Relaxed surfaces of NbSiP (P4/nmm)

Miller indices refer to the conventional cell with roughly a = 3.4 Å, c = 7.6 Å. A slab's termination, or an adsorbate's site, needn't be the most stable one. Unless it was free, the lattice is the bulk crystal's, which may come from another functional.

A (001) slab (4 Nb, 4 P and 4 Si atoms), relaxed in RPBE:
12
Lattice="3.4478 0 0 0 3.4478 0 0 0 28.7295" pbc="T T F"
P 2.586 2.586 7.467
Nb 0.862 0.862 8.418
Si 2.586 0.862 10.457
Si 0.862 2.586 10.457
Nb 2.586 2.586 12.528
P 0.862 0.862 13.553
P 2.586 2.586 15.177
Nb 0.862 0.862 16.201
Si 2.586 0.862 18.272
Si 0.862 2.586 18.272
Nb 2.586 2.586 20.312
P 0.862 0.862 21.262

A (001) slab with H added as an adsorbate (1 H, 16 Nb, 16 P and 16 Si atoms), relaxed in RPBE with the first 24 atoms held:
49
Lattice="6.8956 0 0 0 6.8956 0 0 0 28.7295" pbc="T T F"
P 2.586 2.586 6.217
P 6.034 2.586 6.217
P 2.586 6.034 6.217
P 6.034 6.034 6.217
Nb 0.862 0.862 7.168
Nb 4.31 0.862 7.168
Nb 0.862 4.31 7.168
Nb 4.31 4.31 7.168
Si 2.586 0.862 9.207
Si 6.034 0.862 9.207
Si 0.862 2.586 9.207
Si 4.31 2.586 9.207
Si 2.586 4.31 9.207
Si 6.034 4.31 9.207
Si 0.862 6.034 9.207
Si 4.31 6.034 9.207
Nb 2.586 2.586 11.278
Nb 6.034 2.586 11.278
Nb 2.586 6.034 11.278
Nb 6.034 6.034 11.278
P 0.862 0.862 12.303
P 4.31 0.862 12.303
P 0.862 4.31 12.303
P 4.31 4.31 12.303
P 2.583 2.588 13.929
P 6.032 2.588 13.929
P 2.582 6.038 13.929
P 6.033 6.038 13.929
Nb 0.86 0.866 14.952
Nb 4.308 0.864 14.95
Nb 0.86 4.312 14.95
Nb 4.308 4.313 14.956
Si 2.586 0.865 17.023
Si 6.029 0.865 17.023
Si 0.86 2.591 17.023
Si 4.307 2.584 17.019
Si 2.578 4.313 17.02
Si 6.037 4.313 17.019
Si 0.86 6.035 17.022
Si 4.307 6.042 17.021
Nb 2.605 2.61 19.065
Nb 6.009 2.611 19.065
Nb 2.603 6.016 19.065
Nb 6.011 6.016 19.065
P 0.858 0.867 19.99
P 4.307 4.314 20.022
P 4.308 0.864 20.057
P 0.859 4.311 20.058
H 0.857 0.868 21.421
